Relaxed structures: Fm-3m YP(100) on Fm-3m MgO(100)

5 cells of YP(100) on 9 of MgO(100), with [031] along [011]; the film is strained by −1.0% and −1.0% in the plane and +0.4% along its normal. The learned potential PET-MAD placed the film on the substrate, for up to three pairs of terminations. DFT then relaxed up to 6 Å on each side of the interface, with the rest of the substrate held and the rest of the film rigid, and the same atoms of each slab alone.

The interface (81 Mg, 81 O, 25 P and 25 Y atoms), relaxed in r2SCAN+rVV10:
212
Lattice="8.8772 0 0 0 8.8772 0 0 0 44.8" pbc="T T F"
Mg 2.956 0 6.801
Mg 5.915 0 6.801
Mg 8.875 0 6.801
O 1.477 1.479 6.785
O 4.436 1.479 6.785
O 7.396 1.479 6.785
Mg 2.956 2.959 6.801
Mg 5.915 2.959 6.801
Mg 8.875 2.959 6.801
O 1.477 4.438 6.785
O 4.436 4.438 6.785
O 7.396 4.438 6.785
Mg 2.956 5.918 6.801
Mg 5.915 5.918 6.801
Mg 8.875 5.918 6.801
O 1.477 7.397 6.785
O 4.436 7.397 6.785
O 7.396 7.397 6.785
O 2.956 -0.001 8.908
O 5.915 -0.001 8.908
O 8.874 -0.001 8.908
Mg 1.477 1.479 8.889
Mg 4.436 1.479 8.889
Mg 7.395 1.479 8.889
O 2.956 2.958 8.908
O 5.915 2.958 8.908
O 8.874 2.958 8.908
Mg 1.477 4.439 8.889
Mg 4.436 4.439 8.889
Mg 7.395 4.439 8.889
O 2.956 5.918 8.908
O 5.915 5.918 8.908
O 8.874 5.918 8.908
Mg 1.477 7.397 8.889
Mg 4.436 7.397 8.889
Mg 7.395 7.397 8.889
Mg 2.957 0 10.984
Mg 5.916 0 10.984
Mg 8.875 0 10.984
O 1.478 1.479 11.001
O 4.437 1.479 11.001
O 7.396 1.479 11.001
Mg 2.957 2.959 10.984
Mg 5.916 2.959 10.984
Mg 8.875 2.959 10.984
O 1.478 4.438 11.001
O 4.437 4.438 11.001
O 7.396 4.438 11.001
Mg 2.957 5.918 10.984
Mg 5.916 5.918 10.984
Mg 8.875 5.918 10.984
O 1.478 7.397 11.001
O 4.437 7.397 11.001
O 7.396 7.397 11.001
O 0 0 13.084
O 2.959 0 13.084
O 5.918 0 13.084
Mg 1.48 1.48 13.084
Mg 4.439 1.48 13.084
Mg 7.398 1.48 13.084
O 0 2.959 13.084
O 2.959 2.959 13.084
O 5.918 2.959 13.084
Mg 1.48 4.439 13.084
Mg 4.439 4.439 13.084
Mg 7.398 4.439 13.084
O 0 5.918 13.084
O 2.959 5.918 13.084
O 5.918 5.918 13.084
Mg 1.48 7.398 13.084
Mg 4.439 7.398 13.084
Mg 7.398 7.398 13.084
Mg 0 0 15.176
Mg 2.959 0 15.176
Mg 5.918 0 15.176
O 1.48 1.48 15.176
O 4.439 1.48 15.176
O 7.398 1.48 15.176
Mg 0 2.959 15.176
Mg 2.959 2.959 15.176
Mg 5.918 2.959 15.176
O 1.48 4.439 15.176
O 4.439 4.439 15.176
O 7.398 4.439 15.176
Mg 0 5.918 15.176
Mg 2.959 5.918 15.176
Mg 5.918 5.918 15.176
O 1.48 7.398 15.176
O 4.439 7.398 15.176
O 7.398 7.398 15.176
O 0 0 17.269
O 2.959 0 17.269
O 5.918 0 17.269
Mg 1.48 1.48 17.269
Mg 4.439 1.48 17.269
Mg 7.398 1.48 17.269
O 0 2.959 17.269
O 2.959 2.959 17.269
O 5.918 2.959 17.269
Mg 1.48 4.439 17.269
Mg 4.439 4.439 17.269
Mg 7.398 4.439 17.269
O 0 5.918 17.269
O 2.959 5.918 17.269
O 5.918 5.918 17.269
Mg 1.48 7.398 17.269
Mg 4.439 7.398 17.269
Mg 7.398 7.398 17.269
Mg 2.959 0 19.378
Mg 5.916 0.003 19.368
O 1.476 1.48 19.371
O 4.439 1.484 19.371
O 7.401 1.483 19.367
Mg 0.005 2.957 19.365
Mg 2.955 2.957 19.369
Mg 5.916 2.954 19.365
O 1.476 4.441 19.368
O 4.442 4.436 19.367
O 7.398 4.439 19.359
Mg 0.003 5.923 19.365
Mg 2.963 5.92 19.368
Mg 5.913 5.92 19.365
O 1.48 7.393 19.371
O 4.443 7.398 19.371
O 7.395 7.394 19.368
Mg 0.002 8.873 19.368
O 5.908 0.014 21.45
Mg 7.398 4.439 21.415
O 2.973 5.928 21.448
O 0.01 8.863 21.448
O 2.96 0 21.488
Mg 1.479 1.463 21.485
Mg 4.422 1.48 21.485
Mg 7.408 1.494 21.464
O 2.945 2.949 21.45
O 5.941 2.973 21.49
O 8.864 2.982 21.491
Mg 1.465 4.449 21.465
Mg 4.454 4.428 21.465
O 5.932 5.894 21.491
O 8.854 5.904 21.491
Mg 1.496 7.397 21.484
Mg 4.44 7.414 21.485
Mg 7.387 7.382 21.466
Mg 5.939 0.039 23.501
O 7.428 1.476 23.512
Mg 2.92 2.981 23.502
O 4.435 4.408 23.514
O 1.484 4.47 23.516
Mg 2.998 5.898 23.497
O 7.367 7.401 23.517
Mg 8.856 8.838 23.498
O 1.445 1.452 23.62
O 4.412 1.516 23.623
Mg 5.912 2.921 23.642
Mg 0.038 2.95 23.642
Mg 5.88 5.923 23.646
Mg 0.008 5.957 23.646
O 1.506 7.364 23.616
O 4.474 7.423 23.619
Mg 2.959 8.876 23.752
O 7.4 4.436 24.055
Y 7.409 4.427 26.486
P 6.51 1.739 26.622
P 1.219 3.525 26.623
P 4.725 5.326 26.623
P 8.312 7.111 26.624
P 2.971 8.863 26.686
Y 0.335 0.906 26.775
Y 3.892 2.623 26.772
Y 2.052 6.224 26.777
Y 5.611 7.944 26.774
P 0.306 0.873 29.522
Y 6.528 1.781 29.495
P 3.859 2.653 29.521
Y 1.178 3.542 29.495
P 7.411 4.425 29.477
Y 4.768 5.308 29.496
P 2.086 6.197 29.523
Y 8.294 7.068 29.496
P 5.639 7.977 29.522
Y 2.973 8.864 29.519
Y 0.309 0.874 32.352
P 6.523 1.762 32.352
Y 3.86 2.65 32.352
P 1.197 3.537 32.352
Y 7.411 4.425 32.352
P 4.748 5.313 32.352
Y 2.085 6.2 32.352
P 8.299 7.088 32.352
Y 5.636 7.976 32.352
P 2.973 8.864 32.352
P 0.309 0.874 35.175
Y 6.524 1.761 35.2
P 3.86 2.65 35.175
Y 1.198 3.536 35.2
P 7.411 4.425 35.175
Y 4.749 5.312 35.2
P 2.084 6.2 35.175
Y 8.3 7.087 35.2
P 5.635 7.976 35.175
Y 2.973 8.863 35.2
Y 0.311 0.873 37.934
Y 3.862 2.649 37.934
Y 7.413 4.424 37.934
Y 2.086 6.2 37.934
Y 5.637 7.975 37.934
P 6.526 1.762 38.056
P 1.2 3.537 38.056
P 4.751 5.313 38.056
P 8.302 7.088 38.056
P 2.975 8.864 38.056

The strained slab of Fm-3m YP(100) alone (25 P and 25 Y atoms), relaxed in r2SCAN+rVV10:
50
Lattice="8.8772 0 0 0 8.8772 0 0 0 25.6" pbc="T T F"
P 6.529 1.761 7.095
P 1.203 3.536 7.095
P 4.754 5.312 7.095
P 8.305 7.087 7.095
P 2.978 8.863 7.095
Y 0.314 0.873 7.217
Y 3.865 2.648 7.217
Y 7.416 4.423 7.217
Y 2.089 6.199 7.217
Y 5.64 7.974 7.217
P 0.312 0.874 9.976
Y 6.527 1.76 9.951
P 3.863 2.649 9.976
Y 1.201 3.535 9.951
P 7.414 4.425 9.976
Y 4.752 5.311 9.951
P 2.087 6.2 9.976
Y 8.302 7.086 9.951
P 5.638 7.975 9.976
Y 2.976 8.862 9.951
Y 0.314 0.874 12.8
P 6.528 1.762 12.8
Y 3.865 2.65 12.8
P 1.201 3.537 12.8
Y 7.416 4.425 12.8
P 4.752 5.313 12.8
Y 2.089 6.201 12.8
P 8.303 7.088 12.8
Y 5.64 7.976 12.8
P 2.977 8.864 12.8
P 0.313 0.874 15.624
Y 6.529 1.761 15.649
P 3.864 2.65 15.624
Y 1.202 3.536 15.649
P 7.415 4.425 15.624
Y 4.753 5.312 15.649
P 2.089 6.201 15.624
Y 8.304 7.087 15.649
P 5.64 7.976 15.624
Y 2.978 8.863 15.649
Y 0.315 0.873 18.383
Y 3.866 2.649 18.383
Y 7.417 4.424 18.383
Y 2.091 6.2 18.383
Y 5.641 7.975 18.383
P 6.531 1.762 18.505
P 1.204 3.537 18.505
P 4.755 5.313 18.505
P 8.306 7.088 18.505
P 2.98 8.864 18.505
